Relaxed structures from a DFT study of Al(C2H5)2Cl adsorbed on Al/Sc-terminated Al3Sc(111)

They can include metastable forms and reference structures, such as a clean host or a free molecule. Learned potentials proposed many of the starting structures, and made any amorphous part.

A slab (Al49C4ClH10Sc16), relaxed in rev-vdW-DF2 with the first 32 atoms held:
80
Lattice="11.5808 0 0 -5.7904 10.0292 0 0 0 25" pbc="T T F"
Sc 0 0 6
Al 2.895 0 6
Sc 5.79 0 6
Al 8.686 0 6
Al -1.448 2.507 6
Al 1.448 2.507 6
Al 4.343 2.507 6
Al 7.238 2.507 6
Sc -2.895 5.015 6
Al 0 5.015 6
Sc 2.895 5.015 6
Al 5.79 5.015 6
Al -4.343 7.522 6
Al -1.448 7.522 6
Al 1.448 7.522 6
Al 4.343 7.522 6
Al 1.448 0.836 8.364
Al 4.343 0.836 8.364
Al 7.238 0.836 8.364
Al 10.133 0.836 8.364
Sc 0 3.343 8.364
Al 2.895 3.343 8.364
Sc 5.79 3.343 8.364
Al 8.686 3.343 8.364
Al -1.448 5.85 8.364
Al 1.448 5.85 8.364
Al 4.343 5.85 8.364
Al 7.238 5.85 8.364
Sc -2.895 8.358 8.364
Al 0 8.358 8.364
Sc 2.895 8.358 8.364
Al 5.79 8.358 8.364
Sc 2.893 1.682 10.712
Sc 8.684 1.679 10.714
Sc -0.003 6.693 10.715
Sc 5.789 6.679 10.687
Al -0.001 1.684 10.807
Al 5.789 1.715 10.772
Al -1.423 4.171 10.77
Al 1.413 4.167 10.777
Al 4.361 4.17 10.759
Al 7.214 4.167 10.763
Al -2.892 6.714 10.757
Al 2.889 6.718 10.758
Al -4.341 9.192 10.801
Al -1.485 9.181 10.775
Al 1.472 9.182 10.768
Al 4.334 9.185 10.809
Sc 5.789 0.006 13.06
Sc -2.905 5.033 13.075
Sc 2.905 5.031 13.07
Al -1.438 2.586 13.196
Al 1.448 2.571 13.213
Al 5.783 4.998 13.17
Al -4.338 7.536 13.175
Al -1.467 7.54 13.242
Al 1.472 7.546 13.238
Al 4.344 7.519 13.197
Al -2.864 10.007 13.185
Al 2.848 10.001 13.182
Sc -0.001 0.015 13.286
Al 4.361 2.538 13.257
Al 7.224 2.527 13.267
Al -0.004 5.018 13.262
H 8.016 5.446 15.461
H 3.476 5.503 15.488
Al 5.822 7.864 15.677
Cl -0.004 0.132 15.836
H -3.207 7.939 16.099
H 3.31 7.911 16.288
C 3.737 5.793 16.529
C 7.959 5.842 16.5
C -4.02 7.318 16.514
C 4.149 7.264 16.598
H 4.544 5.109 16.836
H 7.219 5.203 17.008
H -2.641 5.657 16.967
H 2.851 5.567 17.145
H -4.142 7.649 17.565
H 4.357 7.528 17.655

A slab (Al49C4ClH10Sc16), relaxed in rev-vdW-DF2 with the first 32 atoms held:
80
Lattice="11.5808 0 0 -5.7904 10.0292 0 0 0 25" pbc="T T F"
Sc 0 0 6
Al 2.895 0 6
Sc 5.79 0 6
Al 8.686 0 6
Al -1.448 2.507 6
Al 1.448 2.507 6
Al 4.343 2.507 6
Al 7.238 2.507 6
Sc -2.895 5.015 6
Al 0 5.015 6
Sc 2.895 5.015 6
Al 5.79 5.015 6
Al -4.343 7.522 6
Al -1.448 7.522 6
Al 1.448 7.522 6
Al 4.343 7.522 6
Al 1.448 0.836 8.364
Al 4.343 0.836 8.364
Al 7.238 0.836 8.364
Al 10.133 0.836 8.364
Sc 0 3.343 8.364
Al 2.895 3.343 8.364
Sc 5.79 3.343 8.364
Al 8.686 3.343 8.364
Al -1.448 5.85 8.364
Al 1.448 5.85 8.364
Al 4.343 5.85 8.364
Al 7.238 5.85 8.364
Sc -2.895 8.358 8.364
Al 0 8.358 8.364
Sc 2.895 8.358 8.364
Al 5.79 8.358 8.364
Sc 2.892 1.682 10.712
Sc 8.683 1.679 10.713
Sc -0.005 6.693 10.715
Sc 5.788 6.679 10.687
Al -0.003 1.684 10.807
Al 5.788 1.715 10.773
Al -1.424 4.172 10.77
Al 1.412 4.168 10.777
Al 4.359 4.17 10.759
Al 7.212 4.167 10.763
Al -2.893 6.715 10.758
Al 2.887 6.718 10.757
Al -4.343 9.191 10.803
Al -1.487 9.181 10.776
Al 1.47 9.182 10.768
Al 4.333 9.186 10.808
Sc 5.785 0.007 13.061
Sc 2.902 5.031 13.071
Sc 8.673 5.033 13.073
Al -1.441 2.587 13.194
Al 1.445 2.571 13.213
Al 5.779 4.999 13.172
Al -4.342 7.536 13.183
Al -1.471 7.539 13.246
Al 1.469 7.547 13.235
Al 4.34 7.52 13.191
Al -2.868 10.007 13.188
Al 2.844 10.001 13.18
Sc -0.005 0.016 13.285
Al 4.359 2.538 13.258
Al 7.221 2.527 13.266
Al -0.007 5.018 13.262
H 3.485 5.491 15.48
H 8.032 5.473 15.472
Al 5.772 7.87 15.679
Cl -0.017 0.138 15.835
H -3.273 7.93 16.185
H 3.241 7.942 16.204
C 3.655 5.832 16.526
C 7.883 5.824 16.518
C -4.1 7.298 16.554
C 4.066 7.303 16.565
H 4.432 5.164 16.929
H 7.108 5.164 16.938
H -2.756 5.622 17.055
H 2.721 5.633 17.076
H -4.261 7.601 17.608
H 4.236 7.602 17.619

A slab (Al49C4ClH10Sc16), relaxed in rev-vdW-DF2 with the first 32 atoms held:
80
Lattice="11.5808 0 0 -5.7904 10.0292 0 0 0 25" pbc="T T F"
Sc 0 0 6
Al 2.895 0 6
Sc 5.79 0 6
Al 8.686 0 6
Al -1.448 2.507 6
Al 1.448 2.507 6
Al 4.343 2.507 6
Al 7.238 2.507 6
Sc -2.895 5.015 6
Al 0 5.015 6
Sc 2.895 5.015 6
Al 5.79 5.015 6
Al -4.343 7.522 6
Al -1.448 7.522 6
Al 1.448 7.522 6
Al 4.343 7.522 6
Al 1.448 0.836 8.364
Al 4.343 0.836 8.364
Al 7.238 0.836 8.364
Al 10.133 0.836 8.364
Sc 0 3.343 8.364
Al 2.895 3.343 8.364
Sc 5.79 3.343 8.364
Al 8.686 3.343 8.364
Al -1.448 5.85 8.364
Al 1.448 5.85 8.364
Al 4.343 5.85 8.364
Al 7.238 5.85 8.364
Sc -2.895 8.358 8.364
Al 0 8.358 8.364
Sc 2.895 8.358 8.364
Al 5.79 8.358 8.364
Sc 2.895 1.664 10.694
Sc 8.678 1.678 10.715
Sc -0.004 6.695 10.713
Sc 5.786 6.695 10.714
Al -0.009 1.7 10.757
Al 5.79 1.705 10.757
Al -1.428 4.169 10.767
Al 1.437 4.171 10.809
Al 4.342 4.177 10.801
Al 7.197 4.166 10.775
Al -2.899 6.729 10.772
Al 2.892 6.698 10.804
Al -4.326 9.184 10.764
Al -1.478 9.18 10.763
Al 1.472 9.186 10.763
Al 4.308 9.182 10.778
Sc 0.006 0.017 13.076
Sc 5.781 0.017 13.052
Sc 8.676 5.022 13.061
Al -1.431 2.534 13.226
Al 1.438 2.51 13.183
Al 4.346 2.517 13.201
Al -0.058 4.99 13.174
Al 5.812 4.989 13.192
Al 1.457 7.603 13.186
Al 4.338 7.587 13.213
Al -2.904 10.014 13.196
Al 8.679 0.002 13.258
Al 7.211 2.522 13.252
Sc 2.886 5.032 13.28
Al -1.464 7.544 13.269
Al -4.33 7.554 13.259
H 0.413 0.563 15.53
Al 2.67 2.894 15.689
Cl 2.853 5.182 15.831
H 5.218 2.602 16.127
H 4.396 1.044 16.232
H 0.116 3.025 16.158
C 4.311 2.109 16.517
C 0.567 0.934 16.569
C 0.939 2.418 16.573
H 1.36 0.299 16.997
H -0.366 0.722 17.115
H 1.069 2.758 17.618
C 4.249 2.245 18.049
H 4.179 3.299 18.36
H 3.377 1.722 18.471
H 5.145 1.823 18.533

A slab (Al49C4ClH10Sc16), relaxed in rev-vdW-DF2 with the first 32 atoms held:
80
Lattice="11.5808 0 0 -5.7904 10.0292 0 0 0 25" pbc="T T F"
Sc 0 0 6
Al 2.895 0 6
Sc 5.79 0 6
Al 8.686 0 6
Al -1.448 2.507 6
Al 1.448 2.507 6
Al 4.343 2.507 6
Al 7.238 2.507 6
Sc -2.895 5.015 6
Al 0 5.015 6
Sc 2.895 5.015 6
Al 5.79 5.015 6
Al -4.343 7.522 6
Al -1.448 7.522 6
Al 1.448 7.522 6
Al 4.343 7.522 6
Al 1.448 0.836 8.364
Al 4.343 0.836 8.364
Al 7.238 0.836 8.364
Al 10.133 0.836 8.364
Sc 0 3.343 8.364
Al 2.895 3.343 8.364
Sc 5.79 3.343 8.364
Al 8.686 3.343 8.364
Al -1.448 5.85 8.364
Al 1.448 5.85 8.364
Al 4.343 5.85 8.364
Al 7.238 5.85 8.364
Sc -2.895 8.358 8.364
Al 0 8.358 8.364
Sc 2.895 8.358 8.364
Al 5.79 8.358 8.364
Sc 2.89 1.679 10.715
Sc 8.683 1.665 10.687
Sc -0.003 6.696 10.712
Sc 5.788 6.694 10.713
Al 0.002 1.701 10.758
Al 5.782 1.703 10.757
Al -1.447 4.177 10.803
Al 1.408 4.166 10.776
Al 4.365 4.168 10.768
Al 7.228 4.171 10.808
Al -2.898 6.699 10.807
Al 2.892 6.73 10.773
Al -4.32 9.187 10.77
Al -1.483 9.182 10.778
Al 1.464 9.185 10.76
Al 4.317 9.181 10.763
Sc 5.797 0.017 13.071
Sc 11.567 0.019 13.074
Sc 2.89 5.021 13.061
Al -1.447 2.522 13.184
Al 1.424 2.525 13.247
Al 4.364 2.533 13.234
Al 7.235 2.506 13.191
Al 0.028 4.992 13.187
Al 5.739 4.987 13.18
Al -4.336 7.602 13.194
Al -1.45 7.587 13.213
Al 2.883 10.013 13.171
Al 2.888 0.004 13.262
Sc -2.9 5.031 13.285
Al 4.326 7.542 13.266
Al 1.463 7.553 13.258
H 10.893 0.44 15.476
H 6.388 0.478 15.487
Al 8.661 2.858 15.68
Cl -2.906 5.156 15.834
H -0.382 2.9 16.181
H 6.128 2.941 16.19
C 6.537 0.832 16.532
C 10.758 0.798 16.521
C -1.213 2.276 16.554
C 6.95 2.304 16.562
H 9.982 0.146 16.952
H 7.307 0.169 16.957
H 0.122 0.592 17.05
H 5.593 0.64 17.067
H -1.368 2.583 17.607
H 7.113 2.61 17.615
